Relaxed structures from a DFT study of C on Ga's site at the Ga core of the 90° Shockley partial in GaAs (F-43m)

They can include metastable forms and reference structures, such as a clean host or a free molecule. Learned potentials proposed many of the starting structures, and made any amorphous part.

The defect in the dipole's cell (As288CGa287, charge +1), relaxed in r2SCAN:
576
Lattice="19.6274 -19.6999 0.0151 21.968 19.6999 -0.0305 0 0 16.0337" pbc="T T T"
As 20.425 -16.824 0.012
Ga 22.704 -15.982 0.03
As 15.677 -13.528 0.014
As 22.62 -13.532 0.01
Ga 17.998 -12.705 0.017
As 10.981 -10.249 0.029
As 17.969 -10.247 0.011
Ga 20.288 -9.431 0.009
As 20.326 -6.974 0.007
Ga 22.646 -6.158 0.002
Ga 29.507 -6.209 0.016
Ga 8.589 -6.091 0.012
As 22.766 -3.697 -0.001
As 29.565 -3.749 0.011
As 8.491 -3.619 0.002
Ga 3.831 -2.852 0.017
Ga 18.191 -2.867 -0.003
As 3.534 -0.394 0.033
Ga 1.155 0.423 -0.002
Ga 7.912 0.435 0.019
As 35.443 2.828 0.007
As 7.615 2.895 0.03
As 21.135 2.869 -0.008
Ga 16.626 3.748 -0.01
Ga 23.467 3.708 -0.009
Ga 37.754 3.714 -0.008
As 30.599 6.109 0.033
As 16.703 6.181 0
As 23.58 6.165 -0.004
Ga 18.999 6.99 -0.006
Ga 25.909 6.98 0.001
Ga 32.937 6.961 0.005
As 19.024 9.437 0
As 25.948 9.444 -0.001
Ga 14.43 10.199 0.023
Ga 21.322 10.269 -0.008
Ga 28.272 10.268 0.01
As 21.29 12.726 -0.011
As 28.249 12.738 -0.002
Ga 16.691 13.461 -0.01
Ga 23.593 13.554 -0.012
As 23.492 16.013 -0.023
Ga 18.854 16.798 -0.018
Ga 30.583 3.622 0.086
As 14.407 12.639 0.066
Ga 31.876 -3.02 0.216
Ga 13.888 0.601 0.245
As 32.432 -0.628 0.728
Ga 11.622 0.618 1.212
As 34.728 -0.618 1.744
As 12.232 -3.554 1.837
Ga 12.175 -6.039 1.936
As 28.788 -0.477 1.948
Ga 24.321 0.425 1.93
As 10.956 2.926 1.87
Ga 8.703 7.007 1.944
As 16.983 -16.816 2.014
Ga 19.284 -15.983 2.022
As 19.171 -13.532 2.015
As 26.043 -13.504 1.999
Ga 14.47 -12.74 2.02
Ga 21.475 -12.709 2.016
As 14.466 -10.257 2.011
As 21.441 -10.258 2.009
As 28.308 -10.263 1.986
Ga 30.618 -9.513 1.998
Ga 9.812 -9.373 2.03
Ga 16.802 -9.429 2.017
Ga 23.748 -9.449 2.002
As 30.609 -7.086 2.006
As 16.841 -6.961 2.018
As 23.775 -6.994 2.002
As 9.822 -6.874 2.015
Ga 19.179 -6.151 2.012
Ga 26.077 -6.181 1.998
As 5.027 -3.667 2.033
As 19.306 -3.691 2.013
As 26.168 -3.722 1.996
Ga 35.111 -3.038 2.009
Ga 21.645 -2.864 2.001
Ga 28.471 -2.936 2.011
Ga 14.679 -2.808 1.971
As 15.198 -0.4 2.047
As 21.964 -0.413 1.979
Ga 17.49 0.412 2.023
Ga 39.3 0.434 1.965
As 4.221 2.875 2.012
As 17.705 2.868 1.994
As 24.632 2.873 1.985
Ga 34.153 3.577 2.012
Ga 20.011 3.698 1.998
Ga 27.005 3.672 1.997
Ga 6.466 3.764 2.001
Ga 13.201 3.814 1.958
As 27.085 6.143 2
As 34.099 6.079 2
As 13.267 6.231 1.995
As 20.123 6.153 1.999
Ga 15.572 6.982 2.006
Ga 22.432 6.988 2
Ga 29.433 6.95 2.041
As 15.583 9.417 2.022
As 22.471 9.447 2
As 29.461 9.441 2.016
Ga 17.873 10.24 2.006
Ga 24.785 10.274 2.002
As 17.838 12.689 2.006
As 24.762 12.736 1.998
Ga 20.124 13.528 1.996
Ga 27.079 13.572 2.007
As 20.018 15.982 1.984
Ga 22.3 16.823 1.982
As 22.002 19.282 1.972
Ga 32.895 -6.307 2.114
Ga 7.342 -2.787 2.069
Ga 4.652 0.432 2.071
As 31.705 2.774 2.139
As 32.859 -3.875 2.24
As 7.024 -0.334 2.176
Ga 31.032 0.397 2.455
As 11.723 -0.354 3.575
Ga 11.182 -2.741 3.901
As 38.104 -0.425 3.915
Ga 27.64 0.404 3.903
Ga 35.709 0.417 3.88
As 14.277 2.869 3.944
Ga 9.85 3.793 3.911
As 9.847 6.224 3.935
As 20.435 -16.823 4.026
Ga 22.72 -15.989 4.034
As 15.677 -13.54 4.017
As 22.616 -13.541 4.021
Ga 18.001 -12.716 4.018
Ga 24.906 -12.72 4.019
As 17.974 -10.257 4.015
As 24.868 -10.278 4.012
As 10.975 -10.246 4.029
Ga 27.163 -9.481 3.995
Ga 13.301 -9.379 4.004
Ga 20.293 -9.438 4.014
As 20.33 -6.982 4.011
As 27.162 -7.048 4.003
As 13.32 -6.889 3.977
Ga 29.471 -6.337 4.009
Ga 22.648 -6.168 4.009
Ga 15.68 -6.106 4.017
Ga 8.67 -5.988 4.034
As 29.463 -3.922 3.999
As 36.248 -3.766 4.032
As 22.763 -3.708 4.002
As 15.776 -3.641 4.022
As 8.694 -3.478 4.042
Ga 3.791 -2.876 4.029
Ga 25.075 -2.881 3.997
Ga 18.159 -2.848 4.013
As 3.463 -0.42 4.032
As 25.339 -0.425 3.973
Ga 1.142 0.424 4.005
Ga 14.024 0.399 4.02
Ga 20.866 0.419 4.018
As 28.144 2.829 4.025
As 21.148 2.871 3.998
As 35.418 2.859 3.998
As 7.565 2.991 4.008
Ga 16.575 3.683 3.994
Ga 23.48 3.704 3.993
Ga 37.755 3.701 3.981
As 16.679 6.137 4.007
As 23.592 6.166 3.999
Ga 12.137 7.013 3.997
Ga 18.979 6.961 4.003
Ga 25.922 6.991 4.002
Ga 32.935 6.956 4.011
As 12.132 9.439 4.006
As 19.013 9.414 4.006
As 25.968 9.462 4.002
Ga 14.442 10.192 4.035
Ga 21.31 10.252 4.005
Ga 28.298 10.307 4.013
As 21.276 12.709 4.001
As 28.307 12.793 4.004
Ga 16.695 13.482 4.018
Ga 23.576 13.535 4
As 23.463 15.99 3.992
Ga 18.864 16.821 3.983
As 18.515 -0.406 4.067
Ga 30.565 3.615 4.133
As 30.592 6.104 4.075
As 14.428 12.622 4.077
Ga 31.671 -3.046 4.243
Ga 8.049 0.604 4.318
As 31.152 -0.641 4.771
Ga 10.302 0.599 5.296
As 28.848 -0.626 5.762
As 34.782 -0.48 5.923
Ga 39.269 0.424 5.939
As 10.939 2.917 5.89
As 16.959 -16.823 6.022
Ga 19.269 -15.994 6.027
As 19.161 -13.539 6.028
As 26.048 -13.51 6.035
Ga 14.506 -12.697 6.019
Ga 21.468 -12.719 6.027
As 21.433 -10.267 6.023
As 28.311 -10.263 5.998
As 14.483 -10.229 6.004
Ga 23.741 -9.463 6.025
Ga 30.613 -9.486 6.025
Ga 9.812 -9.377 6.037
Ga 16.816 -9.419 6.014
As 30.607 -7.057 6.036
As 16.854 -6.96 6.007
As 23.761 -7.01 6.019
As 9.822 -6.879 6.04
Ga 26.063 -6.211 6.012
Ga 19.188 -6.149 6.012
Ga 12.174 -6.046 6.003
As 26.129 -3.763 6.01
As 5.009 -3.69 6.026
As 19.315 -3.694 6.006
As 12.229 -3.559 5.992
Ga 28.427 -3.032 5.986
Ga 21.652 -2.868 6.007
Ga 35.085 -2.945 6.018
Ga 7.311 -2.798 6.042
Ga 14.64 -2.781 6.048
As 21.972 -0.419 6.019
Ga 24.295 0.437 5.998
As 4.227 2.878 6.023
As 17.69 2.865 6.003
As 24.612 2.883 6.007
Ga 13.23 3.713 5.958
Ga 20.009 3.687 6
Ga 26.97 3.7 6.002
Ga 34.232 3.694 6.038
Ga 6.488 3.756 6.03
As 20.121 6.147 6.007
As 13.258 6.161 5.985
As 27.073 6.163 6.015
As 34.152 6.158 6.011
Ga 8.71 7.001 5.954
Ga 15.556 6.959 6.013
Ga 22.432 6.978 6.004
As 15.578 9.4 6.036
As 22.47 9.437 6.007
As 29.454 9.459 6.027
Ga 17.872 10.222 6.011
Ga 24.784 10.262 6.007
As 17.846 12.668 6.011
As 24.756 12.722 6.003
Ga 20.124 13.533 6.005
Ga 27.07 13.554 6.002
As 20.018 15.992 5.994
Ga 22.302 16.831 5.998
As 22.005 19.292 5.984
Ga 32.903 -6.293 6.091
Ga 4.486 0.42 6.077
Ga 17.313 0.421 6.059
Ga 29.417 6.979 6.051
As 32.872 -3.859 6.172
As 6.764 -0.391 6.204
As 14.916 -0.331 6.17
As 31.906 2.826 6.152
Ga 32.552 0.442 6.457
As 10.207 -0.403 7.601
Ga 10.831 -2.785 7.91
As 25.501 -0.423 7.937
Ga 27.895 0.417 7.897
Ga 35.93 0.392 7.881
Ga 9.88 3.787 7.905
As 20.427 -16.823 8.037
Ga 22.712 -15.988 8.028
As 15.676 -13.527 8.028
As 22.622 -13.538 8.034
Ga 17.997 -12.704 8.029
Ga 24.92 -12.729 8.049
As 24.889 -10.275 8.034
As 10.98 -10.248 8.037
As 17.968 -10.246 8.024
Ga 27.184 -9.451 8.006
Ga 13.314 -9.412 8.014
Ga 20.287 -9.43 8.023
As 20.325 -6.973 8.021
As 27.204 -7.002 8.017
As 13.355 -6.938 7.985
Ga 22.645 -6.158 8.02
Ga 29.508 -6.211 8.035
Ga 15.704 -6.136 8.015
As 29.565 -3.751 8.029
As 36.233 -3.795 8.005
As 15.83 -3.68 8.006
As 22.765 -3.697 8.016
Ga 18.188 -2.865 8.014
Ga 25.084 -2.867 8.008
Ga 3.834 -2.844 8.044
As 18.499 -0.419 8.024
As 38.227 -0.436 7.965
Ga 20.831 0.42 8.004
As 35.442 2.828 8.021
As 7.642 2.886 8.012
As 21.132 2.869 8.011
As 28.181 2.858 7.982
As 14.36 2.998 7.994
Ga 23.465 3.708 8.01
Ga 37.752 3.715 8.007
Ga 16.641 3.752 8.009
As 30.599 6.109 8.048
As 9.844 6.212 7.953
As 16.71 6.186 8.019
As 23.579 6.165 8.014
Ga 12.143 6.983 7.984
Ga 19.004 6.993 8.013
Ga 25.909 6.981 8.021
Ga 32.936 6.961 8.017
As 12.136 9.411 8
As 19.027 9.44 8.019
As 25.949 9.445 8.018
Ga 14.433 10.204 8.04
Ga 21.325 10.27 8.012
Ga 28.273 10.271 8.033
As 21.291 12.727 8.01
As 28.252 12.741 8.017
Ga 16.692 13.463 8.008
Ga 23.594 13.556 8.009
As 23.495 16.014 8.005
Ga 18.854 16.799 7.999
Ga 8.595 -6.09 8.055
As 8.506 -3.618 8.075
As 3.507 -0.393 8.146
Ga 1.137 0.425 8.066
Ga 30.582 3.622 8.102
As 14.408 12.642 8.084
Ga 31.875 -3.021 8.232
Ga 7.981 0.437 8.192
Ga 13.9 0.615 8.26
As 32.432 -0.629 8.74
Ga 11.649 0.612 9.247
As 34.726 -0.619 9.759
As 12.253 -3.573 9.865
Ga 24.321 0.426 9.947
As 10.977 2.923 9.876
As 16.976 -16.813 10.031
Ga 19.277 -15.975 10.035
As 19.164 -13.526 10.031
Ga 14.468 -12.741 10.034
Ga 21.466 -12.705 10.027
As 14.465 -10.258 10.026
As 21.438 -10.254 10.024
As 28.304 -10.277 10.006
Ga 30.614 -9.524 10.017
Ga 9.819 -9.392 10.047
Ga 16.8 -9.43 10.031
Ga 23.745 -9.444 10.026
As 30.606 -7.095 10.025
As 16.842 -6.963 10.032
As 23.773 -6.991 10.022
As 9.838 -6.9 10.034
Ga 19.179 -6.151 10.027
Ga 26.076 -6.18 10.016
Ga 12.188 -6.055 9.962
As 19.306 -3.691 10.029
As 26.168 -3.723 10.013
Ga 35.107 -3.04 10.026
Ga 21.644 -2.861 10.016
Ga 28.472 -2.937 10.028
Ga 14.688 -2.814 9.992
As 28.789 -0.478 9.964
As 21.963 -0.412 9.997
Ga 39.266 0.435 9.988
As 4.214 2.886 10.035
As 17.703 2.866 10.019
As 24.631 2.873 10.003
Ga 6.505 3.638 10.025
Ga 34.151 3.576 10.027
Ga 20.011 3.698 10.019
Ga 27.005 3.672 10.014
Ga 13.214 3.825 9.967
As 27.085 6.143 10.018
As 34.098 6.077 10.013
As 13.267 6.237 10.01
As 20.126 6.155 10.019
Ga 8.698 6.992 9.957
Ga 15.573 6.983 10.023
Ga 22.435 6.994 10.019
As 15.581 9.417 10.04
As 29.463 9.437 10.034
As 22.48 9.456 10.018
Ga 17.872 10.239 10.024
Ga 24.797 10.291 10.019
As 17.836 12.687 10.024
As 24.784 12.761 10.016
Ga 20.121 13.525 10.015
Ga 27.108 13.611 10.023
As 20.01 15.979 10.003
Ga 22.29 16.821 10.001
As 21.952 19.276 10.003
As 26.068 -13.593 10.05
Ga 32.891 -6.311 10.131
As 5.072 -3.604 10.061
As 15.15 -0.397 10.1
Ga 17.458 0.41 10.062
Ga 29.433 6.947 10.059
Ga 7.413 -2.73 10.181
Ga 4.684 0.467 10.171
As 31.705 2.773 10.155
As 32.856 -3.878 10.257
As 7.182 -0.193 10.529
Ga 31.034 0.396 10.469
As 11.592 -0.342 11.584
Ga 11.203 -2.756 11.919
As 38.077 -0.43 11.935
Ga 27.643 0.403 11.918
Ga 35.691 0.415 11.898
Ga 9.857 3.734 11.912
As 9.813 6.172 11.949
As 20.427 -16.812 12.039
Ga 22.708 -15.962 12.043
As 15.672 -13.539 12.034
As 22.609 -13.524 12.035
Ga 17.993 -12.713 12.034
Ga 24.911 -12.739 12.028
As 10.981 -10.26 12.047
As 17.969 -10.256 12.031
As 24.87 -10.292 12.026
Ga 27.161 -9.485 12.012
Ga 13.305 -9.389 12.024
Ga 20.288 -9.438 12.029
As 27.16 -7.052 12.02
As 20.328 -6.982 12.026
As 13.33 -6.9 12
Ga 29.469 -6.341 12.027
Ga 22.644 -6.16 12.023
Ga 15.687 -6.111 12.036
As 29.462 -3.924 12.017
As 36.238 -3.774 12.049
As 22.762 -3.704 12.018
As 15.782 -3.646 12.042
Ga 3.789 -2.865 12.044
Ga 18.163 -2.852 12.032
Ga 25.076 -2.88 12.013
As 3.411 -0.419 12.04
As 25.343 -0.425 11.987
Ga 1.1 0.437 12.012
Ga 20.865 0.42 12.035
As 28.145 2.828 12.041
As 14.262 2.87 11.96
As 21.149 2.871 12.017
As 35.412 2.858 12.015
Ga 16.57 3.68 12.017
Ga 23.481 3.705 12.011
Ga 37.748 3.703 11.998
As 16.673 6.133 12.026
As 23.594 6.168 12.017
Ga 32.938 6.946 12.028
Ga 12.115 6.973 12.016
Ga 18.976 6.959 12.022
Ga 25.923 6.993 12.019
As 12.116 9.408 12.024
As 19.012 9.412 12.023
As 25.971 9.466 12.019
Ga 21.311 10.254 12.022
Ga 28.3 10.305 12.03
As 21.28 12.71 12.018
As 28.312 12.795 12.021
Ga 16.686 13.472 12.036
Ga 23.581 13.541 12.016
As 23.464 15.994 12.007
Ga 18.852 16.817 11.999
Ga 8.686 -6.045 12.054
As 8.756 -3.538 12.068
As 18.513 -0.409 12.087
Ga 13.934 0.417 12.064
As 7.611 2.709 12.086
As 30.594 6.1 12.091
Ga 14.427 10.174 12.053
As 14.419 12.607 12.095
Ga 30.566 3.612 12.15
Ga 31.67 -3.047 12.26
C 7.948 0.685 12.349
As 31.154 -0.642 12.788
Ga 9.991 0.594 13.152
As 28.849 -0.625 13.778
As 6.878 -0.218 13.849
As 34.779 -0.482 13.947
As 10.871 2.844 13.905
As 16.954 -16.822 14.036
Ga 19.262 -15.988 14.043
As 26.059 -13.562 14.021
As 19.154 -13.535 14.043
Ga 14.506 -12.699 14.039
Ga 21.459 -12.714 14.044
As 21.429 -10.262 14.038
As 28.307 -10.276 14.011
As 14.484 -10.232 14.026
Ga 23.736 -9.455 14.028
Ga 30.609 -9.496 14.042
Ga 16.816 -9.422 14.034
As 16.857 -6.963 14.027
As 23.759 -7.004 14.029
Ga 19.19 -6.152 14.03
Ga 26.062 -6.209 14.026
Ga 12.181 -6.052 14.021
As 26.129 -3.762 14.026
As 19.318 -3.697 14.024
As 5.045 -3.634 14.032
As 12.235 -3.561 14.012
Ga 28.427 -3.031 14.002
Ga 21.654 -2.868 14.024
Ga 35.081 -2.947 14.036
Ga 7.366 -2.737 13.967
As 21.981 -0.42 14.031
Ga 24.301 0.437 14.012
Ga 39.248 0.423 13.951
Ga 4.505 0.477 13.997
As 4.204 2.912 14.034
As 17.686 2.863 14.023
As 24.615 2.883 14.023
Ga 13.19 3.664 13.975
Ga 20.008 3.688 14.018
Ga 26.972 3.7 14.018
As 13.23 6.123 14.007
As 20.122 6.149 14.023
As 27.075 6.162 14.03
As 34.152 6.155 14.032
Ga 15.535 6.937 14.03
Ga 8.707 6.986 13.972
Ga 22.435 6.984 14.021
As 22.478 9.446 14.023
As 29.457 9.454 14.042
Ga 17.862 10.211 14.026
Ga 24.795 10.278 14.023
As 17.84 12.66 14.026
As 24.775 12.746 14.017
Ga 20.119 13.527 14.019
Ga 27.096 13.588 14.02
As 20.011 15.987 14.007
Ga 22.293 16.829 14.009
As 21.977 19.289 13.987
Ga 9.82 -9.397 14.055
As 30.604 -7.065 14.053
As 9.836 -6.906 14.06
Ga 32.899 -6.298 14.108
Ga 14.644 -2.784 14.065
Ga 17.303 0.419 14.071
Ga 6.495 3.686 14.065
Ga 34.231 3.692 14.058
Ga 29.418 6.975 14.067
As 15.565 9.383 14.052
As 32.869 -3.862 14.189
As 14.895 -0.332 14.181
As 31.905 2.824 14.17
Ga 32.551 0.441 14.478
As 10.152 -0.381 15.531
Ga 10.807 -2.765 15.905
Ga 27.896 0.417 15.914
Ga 35.932 0.392 15.903
Ga 9.857 3.777 15.924
Ga 24.914 -12.714 16.023
As 24.886 -10.264 16.025
Ga 13.314 -9.412 16.033
Ga 27.184 -9.449 16.017
As 27.204 -7 16.03
As 13.356 -6.937 16.007
Ga 15.705 -6.137 16.032
As 36.233 -3.797 16.022
As 15.831 -3.681 16.024
Ga 25.085 -2.867 16.025
As 18.515 -0.422 16.022
As 25.503 -0.423 15.953
As 38.23 -0.436 15.988
Ga 20.842 0.419 16.011
As 28.182 2.858 15.999
As 14.341 2.986 16.013
As 9.837 6.205 15.972
Ga 12.136 6.975 16.006
As 12.134 9.404 16.017
